Relaxed structures from a DFT study of these cases:
- tricarbonyl(trimethylenemethane)ruthenium adsorbed on a full inhibitor layer of hexanethiol (bound by HexSH → C6H13S* + ½ H2; 5.6 per nm²) on bare TiN(100)
- the reaction [C6H13S]* + Ru(tmm)(CO)3 → [C6H13S]Ru(tmm)(CO)2* + CO (Ru(tmm)(CO)3 = tricarbonyl(trimethylenemethane)ruthenium) at a full inhibitor layer of hexanethiol (bound by HexSH → C6H13S* + ½ H2; 5.6 per nm²) on bare TiN(100)
- the reaction Ru(tmm)(CO)3 → Ru(tmm)(CO)2* + CO* (Ru(tmm)(CO)3 = tricarbonyl(trimethylenemethane)ruthenium) at a full inhibitor layer of hexanethiol (bound by HexSH → C6H13S* + ½ H2; 5.6 per nm²) on bare TiN(100)
- tricarbonyl(trimethylenemethane)ruthenium adsorbed on a full inhibitor layer of hexanethiol (bound by HexSH → C6H13S* + ½ H2; 5.6 per nm²), less one molecule per cell, on bare TiN(100)
- the reaction Ru(tmm)(CO)3 → Ru(tmm)(CO)2* + CO* (Ru(tmm)(CO)3 = tricarbonyl(trimethylenemethane)ruthenium) at a full inhibitor layer of hexanethiol (bound by HexSH → C6H13S* + ½ H2; 5.6 per nm²), less one molecule per cell, on bare TiN(100)
- the reaction [C6H13S]* + Ru(tmm)(CO)3 → [C6H13S]Ru(tmm)(CO)2* + CO (Ru(tmm)(CO)3 = tricarbonyl(trimethylenemethane)ruthenium) at a full inhibitor layer of hexanethiol (bound by HexSH → C6H13S* + ½ H2; 5.6 per nm²), less one molecule per cell, on bare TiN(100)

They can include metastable forms and reference structures, such as a clean host or a free molecule. Learned potentials proposed many of the starting structures, and made any amorphous part.

A slab (C61H123N80O3RuS9Ti80), relaxed in r2SCAN+rVV10 with the first 80 atoms held:
357
Lattice="13.3585 0 0 0 13.3585 0 0 0 32.5" pbc="T T F"
N 0 0 6
N 6.679 0 6
Ti 4.676 0.668 6
Ti 11.355 0.668 6
N 2.672 1.336 6
N 9.351 1.336 6
Ti 0.668 2.004 6
Ti 7.347 2.004 6
N 5.343 2.672 6
N 12.023 2.672 6
Ti 3.34 3.34 6
Ti 10.019 3.34 6
N 1.336 4.008 6
N 8.015 4.008 6
Ti 6.011 4.676 6
Ti 12.691 4.676 6
N 4.008 5.343 6
N 10.687 5.343 6
Ti 2.004 6.011 6
Ti 8.683 6.011 6
N 0 6.679 6
N 6.679 6.679 6
Ti 4.676 7.347 6
Ti 11.355 7.347 6
N 2.672 8.015 6
N 9.351 8.015 6
Ti 0.668 8.683 6
Ti 7.347 8.683 6
N 5.343 9.351 6
N 12.023 9.351 6
Ti 3.34 10.019 6
Ti 10.019 10.019 6
N 1.336 10.687 6
N 8.015 10.687 6
Ti 6.011 11.355 6
Ti 12.691 11.355 6
N 4.008 12.023 6
N 10.687 12.023 6
Ti 2.004 12.691 6
Ti 8.683 12.691 6
Ti 0 0 8.112
Ti 6.679 0 8.112
N 4.676 0.668 8.112
N 11.355 0.668 8.112
Ti 2.672 1.336 8.112
Ti 9.351 1.336 8.112
N 0.668 2.004 8.112
N 7.347 2.004 8.112
Ti 5.343 2.672 8.112
Ti 12.023 2.672 8.112
N 3.34 3.34 8.112
N 10.019 3.34 8.112
Ti 1.336 4.008 8.112
Ti 8.015 4.008 8.112
N 6.011 4.676 8.112
N 12.691 4.676 8.112
Ti 4.008 5.343 8.112
Ti 10.687 5.343 8.112
N 2.004 6.011 8.112
N 8.683 6.011 8.112
Ti 0 6.679 8.112
Ti 6.679 6.679 8.112
N 4.676 7.347 8.112
N 11.355 7.347 8.112
Ti 2.672 8.015 8.112
Ti 9.351 8.015 8.112
N 0.668 8.683 8.112
N 7.347 8.683 8.112
Ti 5.343 9.351 8.112
Ti 12.023 9.351 8.112
N 3.34 10.019 8.112
N 10.019 10.019 8.112
Ti 1.336 10.687 8.112
Ti 8.015 10.687 8.112
N 6.011 11.355 8.112
N 12.691 11.355 8.112
Ti 4.008 12.023 8.112
Ti 10.687 12.023 8.112
N 2.004 12.691 8.112
N 8.683 12.691 8.112
Ti 4.682 0.681 10.22
Ti 11.342 0.659 10.237
Ti 0.68 2.011 10.224
Ti 7.338 1.988 10.232
Ti 3.327 3.345 10.24
Ti 10.033 3.339 10.224
Ti 6.019 4.659 10.206
Ti 12.678 4.672 10.24
Ti 2.019 6.021 10.229
Ti 8.69 5.996 10.216
N 6.676 6.682 10.234
Ti 4.65 7.337 10.229
Ti 11.358 7.36 10.241
Ti 0.664 8.671 10.243
Ti 7.372 8.696 10.232
N 5.344 9.349 10.238
Ti 3.328 10.034 10.21
Ti 10.007 10.01 10.232
Ti 6 11.37 10.218
Ti 12.703 11.355 10.23
Ti 1.988 12.688 10.234
Ti 8.696 12.685 10.234
N 13.352 0.008 10.268
N 2.675 1.332 10.27
N 9.346 1.338 10.269
N 5.337 2.676 10.265
N 12.028 2.662 10.271
N 1.331 4.02 10.27
N 8.022 3.99 10.259
N 4.014 5.337 10.27
N 10.686 5.351 10.269
N 0.002 6.671 10.276
N 2.668 8.025 10.272
N 9.352 8.006 10.265
N 12.019 9.356 10.274
N 1.334 10.679 10.272
N 8.007 10.692 10.264
N 3.998 12.038 10.26
N 10.691 12.01 10.274
N 6.685 13.351 10.268
N 4.733 0.7 12.249
N 6.077 4.695 12.229
N 8.616 5.962 12.246
Ti 6.679 6.684 12.217
Ti 5.343 9.352 12.222
N 3.39 10.06 12.239
N 11.289 0.633 12.293
N 0.728 2.039 12.258
N 7.282 1.97 12.291
N 3.278 3.317 12.304
N 10.075 3.365 12.262
N 12.62 4.643 12.285
N 2.08 6.049 12.268
N 11.406 7.367 12.309
N 0.611 8.655 12.312
N 9.944 9.982 12.288
N 5.936 11.336 12.26
N 12.75 11.384 12.262
N 1.94 12.664 12.297
N 8.739 12.718 12.278
Ti 13.354 0.018 12.377
Ti 2.687 1.322 12.374
Ti 9.342 1.356 12.382
Ti 12.037 2.649 12.369
Ti 5.337 2.703 12.371
Ti 1.332 4.036 12.375
Ti 8.034 3.965 12.357
Ti 4.034 5.335 12.377
Ti 10.66 5.375 12.366
Ti 0.013 6.66 12.38
N 4.684 7.351 12.399
Ti 2.68 8.037 12.392
Ti 9.347 8.001 12.379
N 7.34 8.685 12.402
Ti 12.02 9.366 12.385
Ti 1.36 10.656 12.378
Ti 8.001 10.69 12.374
Ti 10.701 11.998 12.372
Ti 3.988 12.064 12.367
Ti 6.693 13.324 12.363
S 3.619 0.113 14.515
S 12.957 1.4 14.514
S 8.929 2.751 14.534
S 4.967 4.148 14.503
S 0.866 5.426 14.509
S 9.989 6.813 14.548
S 2.341 9.415 14.547
S 11.631 10.736 14.525
S 7.567 11.974 14.516
H 7.23 7.946 14.758
H 12.01 4.577 14.949
H 7.928 5.575 14.861
H 5.381 11.038 14.978
H 6.747 1.903 15.143
H 2.775 3.377 15.142
H 9.45 9.935 15.132
H 10.793 0.547 15.171
H 0.194 8.567 15.238
H 1.456 12.644 15.204
C 8.467 6.336 15.439
C 6.312 11.153 15.548
C 12.896 4.781 15.564
C 11.746 0.713 15.687
C 7.696 2.045 15.674
C 3.721 3.536 15.672
C 7.577 7.543 15.717
C 1.149 8.736 15.747
C 10.393 10.059 15.673
C 2.412 12.818 15.71
H 6.688 10.153 15.784
H 8.056 1.053 15.958
H 4.063 2.559 16.022
H 13.232 3.819 15.958
H 10.731 9.063 15.968
H 2.788 11.845 16.036
H 12.122 13.092 15.993
H 1.528 7.761 16.062
H 12.235 6.703 16.247
H 8.188 8.335 16.162
H 5.86 6.359 16.288
H 3.212 5.475 16.445
H 8.782 5.852 16.368
H 1.781 1.335 16.543
H 11.112 2.571 16.543
H 5.655 8.084 16.502
H 7.05 3.874 16.605
C 6.378 7.265 16.623
H 0.573 10.625 16.591
H 9.81 11.922 16.563
H 5.57 12.886 16.565
C 12.551 5.75 16.68
C 3.535 4.501 16.831
C 6.063 11.943 16.824
C 2.24 0.404 16.891
C 11.565 1.635 16.882
C 7.496 2.919 16.905
C 0.966 9.664 16.939
C 10.209 10.955 16.885
H 10.612 4.858 16.968
H 3.229 0.668 17.286
H 12.552 1.89 17.29
H 8.473 3.149 17.349
H 1.585 3.745 17.308
H 4.5 4.657 17.324
H 0.088 5.954 17.278
H 11.187 11.149 17.339
H 7.029 12.208 17.271
H 1.945 9.865 17.393
H 4.274 10.882 17.418
H 5.641 1.994 17.496
H 12.418 8.86 17.548
H 8.291 10.178 17.501
H 9.718 0.78 17.595
C 11.452 5.206 17.583
H 0.406 12.9 17.624
C 2.519 3.976 17.836
C 6.613 2.238 17.946
C 9.286 10.342 17.934
C 5.237 11.181 17.852
C 10.716 1.017 17.986
C 0.037 9.078 17.997
C 1.403 13.15 18.008
H 11.824 4.319 18.107
H 10.415 7.026 18.083
C 6.737 7.155 18.102
H 5.753 10.248 18.114
H 7.06 1.275 18.228
H 2.874 3.024 18.247
H 9.662 9.349 18.217
H 11.155 0.06 18.293
H 7.338 6.253 18.282
H 0.437 8.115 18.338
H 1.854 12.2 18.318
H 7.374 8.005 18.382
H 1.89 5.902 18.572
C 10.963 6.226 18.601
H 4.868 6.295 18.72
H 4.918 8.036 18.835
H 4.47 12.927 18.845
H 0.785 1.641 18.922
H 10.103 2.864 18.901
H 5.936 4.037 18.92
H 12.78 10.948 18.876
H 8.72 12.179 18.895
C 2.211 4.934 18.978
C 5.513 7.13 19.009
H 11.827 6.711 19.071
C 5.01 12.009 19.109
C 1.264 0.701 19.221
C 10.58 1.925 19.201
C 6.391 3.077 19.197
H 9.23 5.112 19.228
C 13.208 9.992 19.201
C 9.159 11.213 19.175
H 0.276 4.067 19.311
H 5.982 12.338 19.5
H 2.264 0.978 19.584
H 11.581 2.198 19.563
H 3.123 5.141 19.553
H 0.831 10.234 19.626
H 10.162 11.443 19.556
H 4.574 2.074 19.747
H 7.362 3.322 19.65
C 10.09 5.616 19.689
H 3.276 10.957 19.825
C 1.141 4.379 19.909
H 11.337 9.168 19.865
H 7.342 10.321 19.909
H 8.791 1.025 19.974
H 12.833 13.16 19.994
C 5.511 2.381 20.228
H 10.661 4.831 20.198
H 9.001 7.409 20.223
C 4.25 11.284 20.21
C 9.787 1.301 20.341
C 12.326 9.386 20.284
C 8.334 10.59 20.293
C 0.474 0.068 20.359
H 1.522 3.469 20.384
H 0.266 6.264 20.52
C 5.87 7.021 20.485
O 2.359 8.294 20.514
H 4.791 10.367 20.482
H 10.266 0.362 20.642
H 6 1.453 20.551
H 12.745 8.417 20.583
H 8.803 9.65 20.606
H 0.95 12.482 20.646
H 6.469 6.127 20.676
C 9.603 6.636 20.706
H 6.456 7.885 20.814
C 0.692 5.365 20.973
H 4.675 4.161 21.138
H 4.978 6.964 21.114
H 10.447 7.13 21.196
H 7.705 12.452 21.214
H 3.527 13.08 21.183
H 13.197 1.901 21.333
H 9.133 3.143 21.285
H 11.753 11.245 21.253
C 5.202 3.251 21.439
C 4.059 12.16 21.441
C 9.649 2.216 21.55
H 8.987 6.176 21.482
C 12.183 10.273 21.512
C 8.19 11.512 21.497
C 0.347 0.966 21.582
H 13.298 4.932 21.636
H 1.54 5.683 21.583
C 2.538 8.379 21.641
H 10.63 2.49 21.947
H 6.12 3.557 21.948
H 9.169 11.765 21.912
H 5.024 12.445 21.869
H 1.331 1.223 21.984
H 13.156 10.464 21.971
H 4.577 2.725 22.163
H 3.485 11.654 22.218
H 11.54 9.816 22.268
H 7.597 11.054 22.288
H 13.139 0.478 22.379
H 9.086 1.736 22.353
H 3.132 5.659 23.065
C 4.661 9.18 23.338
O 5.739 9.558 23.268
H 0.83 6.498 23.528
Ru 2.895 8.477 23.521
C 3.491 6.336 23.829
C 2.004 10.134 23.867
H 4.527 6.211 24.121
O 1.456 11.104 24.127
C 1.257 7.144 24.283
C 2.565 6.858 24.786
H 0.553 7.651 24.931
C 3.103 7.851 25.663
H 4.13 7.756 25.991
H 2.433 8.371 26.337

A slab (C61H123N80O3RuS9Ti80), relaxed in r2SCAN+rVV10 with the first 80 atoms held:
357
Lattice="13.3585 0 0 0 13.3585 0 0 0 32.5" pbc="T T F"
N 0 0 6
N 6.679 0 6
Ti 4.676 0.668 6
Ti 11.355 0.668 6
N 2.672 1.336 6
N 9.351 1.336 6
Ti 0.668 2.004 6
Ti 7.347 2.004 6
N 5.343 2.672 6
N 12.023 2.672 6
Ti 3.34 3.34 6
Ti 10.019 3.34 6
N 1.336 4.008 6
N 8.015 4.008 6
Ti 6.011 4.676 6
Ti 12.691 4.676 6
N 4.008 5.343 6
N 10.687 5.343 6
Ti 2.004 6.011 6
Ti 8.683 6.011 6
N 0 6.679 6
N 6.679 6.679 6
Ti 4.676 7.347 6
Ti 11.355 7.347 6
N 2.672 8.015 6
N 9.351 8.015 6
Ti 0.668 8.683 6
Ti 7.347 8.683 6
N 5.343 9.351 6
N 12.023 9.351 6
Ti 3.34 10.019 6
Ti 10.019 10.019 6
N 1.336 10.687 6
N 8.015 10.687 6
Ti 6.011 11.355 6
Ti 12.691 11.355 6
N 4.008 12.023 6
N 10.687 12.023 6
Ti 2.004 12.691 6
Ti 8.683 12.691 6
Ti 0 0 8.112
Ti 6.679 0 8.112
N 4.676 0.668 8.112
N 11.355 0.668 8.112
Ti 2.672 1.336 8.112
Ti 9.351 1.336 8.112
N 0.668 2.004 8.112
N 7.347 2.004 8.112
Ti 5.343 2.672 8.112
Ti 12.023 2.672 8.112
N 3.34 3.34 8.112
N 10.019 3.34 8.112
Ti 1.336 4.008 8.112
Ti 8.015 4.008 8.112
N 6.011 4.676 8.112
N 12.691 4.676 8.112
Ti 4.008 5.343 8.112
Ti 10.687 5.343 8.112
N 2.004 6.011 8.112
N 8.683 6.011 8.112
Ti 0 6.679 8.112
Ti 6.679 6.679 8.112
N 4.676 7.347 8.112
N 11.355 7.347 8.112
Ti 2.672 8.015 8.112
Ti 9.351 8.015 8.112
N 0.668 8.683 8.112
N 7.347 8.683 8.112
Ti 5.343 9.351 8.112
Ti 12.023 9.351 8.112
N 3.34 10.019 8.112
N 10.019 10.019 8.112
Ti 1.336 10.687 8.112
Ti 8.015 10.687 8.112
N 6.011 11.355 8.112
N 12.691 11.355 8.112
Ti 4.008 12.023 8.112
Ti 10.687 12.023 8.112
N 2.004 12.691 8.112
N 8.683 12.691 8.112
Ti 4.682 0.681 10.22
Ti 11.342 0.658 10.236
Ti 0.68 2.012 10.224
Ti 7.337 1.988 10.231
Ti 3.327 3.345 10.239
Ti 10.033 3.339 10.223
Ti 6.019 4.659 10.206
Ti 12.678 4.672 10.238
Ti 2.019 6.02 10.228
Ti 8.69 5.995 10.215
N 6.676 6.682 10.235
Ti 4.65 7.336 10.228
Ti 11.359 7.359 10.238
Ti 0.664 8.672 10.241
Ti 7.372 8.695 10.231
N 5.344 9.349 10.238
Ti 3.328 10.034 10.209
Ti 10.007 10.01 10.231
Ti 6 11.37 10.217
Ti 12.704 11.356 10.228
Ti 1.987 12.688 10.233
Ti 8.696 12.685 10.233
N 13.352 0.008 10.267
N 2.675 1.332 10.269
N 9.345 1.338 10.268
N 5.337 2.677 10.265
N 12.028 2.661 10.27
N 1.331 4.02 10.269
N 8.022 3.99 10.259
N 4.014 5.337 10.27
N 10.686 5.35 10.268
N 0.003 6.671 10.275
N 2.668 8.025 10.272
N 9.353 8.005 10.265
N 12.019 9.356 10.272
N 1.334 10.679 10.271
N 8.007 10.692 10.264
N 3.997 12.038 10.26
N 10.691 12.01 10.273
N 6.684 13.352 10.267
N 6.076 4.695 12.231
N 8.617 5.962 12.248
Ti 6.68 6.683 12.218
Ti 5.342 9.352 12.222
N 3.39 10.06 12.24
N 11.289 0.633 12.292
N 4.733 0.701 12.25
N 0.727 2.039 12.26
N 7.282 1.97 12.291
N 3.279 3.317 12.305
N 10.075 3.364 12.262
N 12.621 4.643 12.285
N 2.079 6.05 12.268
N 11.409 7.369 12.302
N 0.612 8.655 12.31
N 9.945 9.982 12.288
N 5.936 11.335 12.259
N 12.751 11.385 12.261
N 1.94 12.664 12.297
N 8.738 12.717 12.279
Ti 13.354 0.019 12.377
Ti 2.687 1.323 12.376
Ti 9.341 1.356 12.381
Ti 12.037 2.648 12.371
Ti 5.335 2.704 12.374
Ti 1.332 4.036 12.377
Ti 8.035 3.965 12.358
Ti 4.033 5.335 12.379
Ti 10.662 5.372 12.367
Ti 0.013 6.661 12.379
N 4.683 7.351 12.399
Ti 2.679 8.038 12.392
Ti 9.351 7.998 12.377
N 7.34 8.684 12.402
Ti 12.02 9.367 12.382
Ti 1.36 10.657 12.38
Ti 8 10.69 12.373
Ti 10.701 11.997 12.372
Ti 3.987 12.065 12.367
Ti 6.693 13.325 12.364
S 3.611 0.12 14.516
S 12.95 1.396 14.519
S 8.93 2.75 14.534
S 4.961 4.157 14.51
S 0.871 5.425 14.51
S 10.025 6.794 14.538
S 2.335 9.422 14.547
S 11.628 10.737 14.52
S 7.556 11.979 14.515
H 7.264 7.915 14.758
H 7.974 5.548 14.873
H 12.021 4.572 14.98
H 5.354 11.078 14.982
H 6.745 1.915 15.148
H 9.447 9.925 15.102
H 10.785 0.541 15.169
H 2.767 3.398 15.163
H 0.186 8.573 15.235
H 1.441 12.673 15.207
C 8.514 6.314 15.442
C 6.288 11.179 15.55
C 12.918 4.768 15.58
C 11.738 0.7 15.686
C 7.694 2.055 15.678
C 3.716 3.554 15.687
C 7.625 7.521 15.717
C 1.139 8.745 15.747
C 10.383 10.053 15.653
C 2.401 12.828 15.71
H 6.647 10.174 15.79
H 10.724 9.057 15.948
H 8.05 1.063 15.967
H 4.056 2.577 16.038
H 13.262 3.802 15.956
H 2.765 11.848 16.023
H 12.114 13.075 15.982
H 1.521 7.772 16.065
H 8.24 8.319 16.145
H 5.889 6.371 16.296
H 12.259 6.677 16.301
H 8.838 5.838 16.372
H 3.209 5.494 16.462
H 9.78 11.907 16.548
H 1.798 1.345 16.566
H 11.107 2.548 16.569
H 7.059 3.893 16.598
C 6.442 7.253 16.642
H 5.742 8.095 16.559
H 0.544 10.63 16.586
H 5.592 12.94 16.552
C 12.596 5.722 16.715
C 3.541 4.523 16.847
C 6.06 11.986 16.819
C 2.248 0.405 16.901
C 11.557 1.606 16.894
C 7.5 2.938 16.904
C 0.95 9.675 16.937
C 10.178 10.939 16.868
H 10.661 4.84 17.055
H 3.243 0.654 17.292
H 12.543 1.851 17.31
H 8.479 3.165 17.345
H 4.513 4.686 17.325
H 0.149 5.929 17.289
H 11.149 11.133 17.338
H 7.035 12.23 17.259
H 1.592 3.786 17.371
H 1.927 9.888 17.388
H 8.255 10.148 17.443
H 5.638 2.034 17.507
H 12.415 8.839 17.544
H 4.235 11.011 17.457
H 9.704 0.743 17.587
C 11.529 5.162 17.646
H 0.409 12.915 17.642
C 2.545 4 17.873
C 9.243 10.307 17.892
C 5.221 11.262 17.865
C 10.701 0.973 17.986
C 6.614 2.269 17.95
C 0.027 9.081 17.996
C 1.412 13.153 18.02
H 11.913 4.256 18.129
C 6.831 7.094 18.109
H 5.699 10.305 18.114
H 7.053 1.303 18.233
H 10.571 6.998 18.232
H 9.619 9.31 18.16
H 11.137 0.01 18.28
H 2.9 3.039 18.264
H 7.37 6.15 18.263
H 0.444 8.128 18.345
H 1.855 12.196 18.322
H 7.533 7.893 18.386
H 1.959 5.926 18.649
C 11.093 6.157 18.711
H 4.92 6.359 18.76
H 0.826 1.648 18.948
H 10.098 2.81 18.927
H 5.956 4.075 18.926
H 5.09 8.091 18.874
H 12.736 10.949 18.853
H 8.651 12.117 18.896
H 4.537 13.028 18.887
C 2.289 4.952 19.034
C 5.626 7.148 19.037
C 5.072 12.1 19.127
C 1.291 0.698 19.24
C 10.561 1.86 19.216
C 6.41 3.113 19.201
H 11.982 6.587 19.188
C 13.168 9.999 19.191
C 9.092 11.146 19.153
H 9.321 5.093 19.313
H 0.346 4.139 19.454
H 6.07 12.414 19.462
H 2.296 0.957 19.601
H 11.562 2.117 19.593
H 7.386 3.354 19.643
H 3.226 5.145 19.571
H 0.778 10.258 19.635
H 10.087 11.37 19.556
H 4.584 2.143 19.782
C 10.206 5.542 19.785
H 11.309 9.109 19.802
H 7.264 10.234 19.82
H 8.751 0.974 19.958
C 1.255 4.405 20.01
H 3.364 11.088 19.959
H 12.852 13.173 20.013
C 5.539 2.423 20.244
C 8.252 10.475 20.231
C 9.749 1.227 20.338
H 10.748 4.716 20.258
O 2.61 8.386 20.271
C 12.267 9.387 20.256
C 4.367 11.397 20.278
C 0.495 0.073 20.378
H 1.631 3.469 20.437
H 9.207 7.362 20.394
H 6.015 1.482 20.542
C 5.995 7.017 20.506
H 8.712 9.516 20.497
H 4.905 10.471 20.521
H 10.211 0.275 20.625
H 12.712 8.445 20.603
H 6.531 6.084 20.699
H 0.499 6.306 20.722
H 0.963 12.484 20.667
C 9.772 6.543 20.845
H 6.644 7.839 20.824
C 0.902 5.372 21.127
H 5.104 7.028 21.138
H 11.565 11.244 21.137
H 4.759 4.205 21.202
H 7.654 12.299 21.244
H 13.242 1.918 21.345
H 9.125 3.065 21.309
H 3.654 13.161 21.323
H 10.639 6.975 21.352
C 2.478 8.528 21.399
C 12.026 10.302 21.447
C 5.276 3.281 21.474
C 8.096 11.328 21.483
C 4.272 12.28 21.515
C 0.376 0.975 21.599
C 9.618 2.123 21.562
H 9.137 6.081 21.604
H 1.784 5.629 21.72
H 0.153 4.956 21.805
H 5.262 12.631 21.817
H 12.966 10.556 21.94
H 9.066 11.517 21.949
H 1.363 1.217 22.004
H 10.601 2.368 21.974
H 6.213 3.56 21.965
H 4.659 2.755 22.206
H 11.372 9.836 22.188
H 7.457 10.844 22.225
H 13.16 0.497 22.395
H 9.036 1.642 22.35
H 3.838 11.746 22.36
H 4.091 6.442 23.018
H 5.15 8.681 22.97
Ru 2.31 8.67 23.302
C 0.548 7.933 23.396
C 1.764 10.496 23.442
O 12.864 7.468 23.479
O 1.456 11.587 23.6
C 3.445 6.8 23.81
C 4.484 8.98 23.771
H 4.699 9.933 24.239
H 2.841 6.05 24.306
C 3.83 7.968 24.54
C 2.851 8.447 25.466
H 2.24 7.727 25.997
H 3.028 9.388 25.972
